Relaxed point defects in HfNbMoN3 (R3)

Each is one defect in a periodic cell, named by the atoms that it adds and removes. Nearby atoms may have rearranged, and its site needn't be the most stable one. Unless it was free, the lattice is the bulk crystal's, which may come from another functional.

One interstitial H atom (HHf7Mo7N21Nb7), relaxed in r2SCAN with the lattice free:
43
Lattice="-5.1325 5.9254 2.8746 -12.8367 4.4406 -0.0026 2.5629 -13.3348 -0.0004" pbc="T T T"
Nb -2.586 -10.377 0.004
Nb -10.285 -5.939 0.001
Nb -5.146 -5.932 0.003
Nb -0.021 -5.925 0.005
Nb -7.652 -1.479 0.004
Nb -2.58 -1.487 0.001
Nb -10.279 2.968 0.002
N -3.446 -8.897 1.422
N -5.993 -7.413 1.423
N -0.867 -7.412 1.421
N -8.573 -5.922 1.421
N -3.438 -5.926 1.422
N -11.147 -4.451 1.412
N -6.009 -4.459 1.423
N -8.552 -2.999 1.446
N -3.432 -2.971 1.434
N -11.169 -1.484 1.433
N -6.002 -1.474 1.42
N -13.712 -0.012 1.422
N -8.567 0.008 1.429
N -3.463 -0.01 1.416
N -11.131 1.48 1.424
N -6 1.475 1.425
N -13.69 2.934 1.398
N -8.568 2.968 1.423
N -3.438 2.974 1.422
N -11.138 4.441 1.427
N -13.68 5.929 1.417
Hf -2.581 -7.415 2.844
Hf -10.282 -2.97 2.847
Hf -5.156 -2.976 2.845
Hf -12.843 1.47 2.846
Hf -7.711 1.477 2.847
Hf -10.271 5.929 2.843
Hf -15.439 5.969 2.844
Mo -5.147 -5.934 2.858
Mo -12.852 -1.485 2.855
Mo -7.715 -1.489 2.856
Mo -15.452 2.907 2.852
Mo -10.276 2.959 2.857
Mo -5.15 2.964 2.856
H -14.558 4.358 2.865
Mo -12.846 7.401 2.856
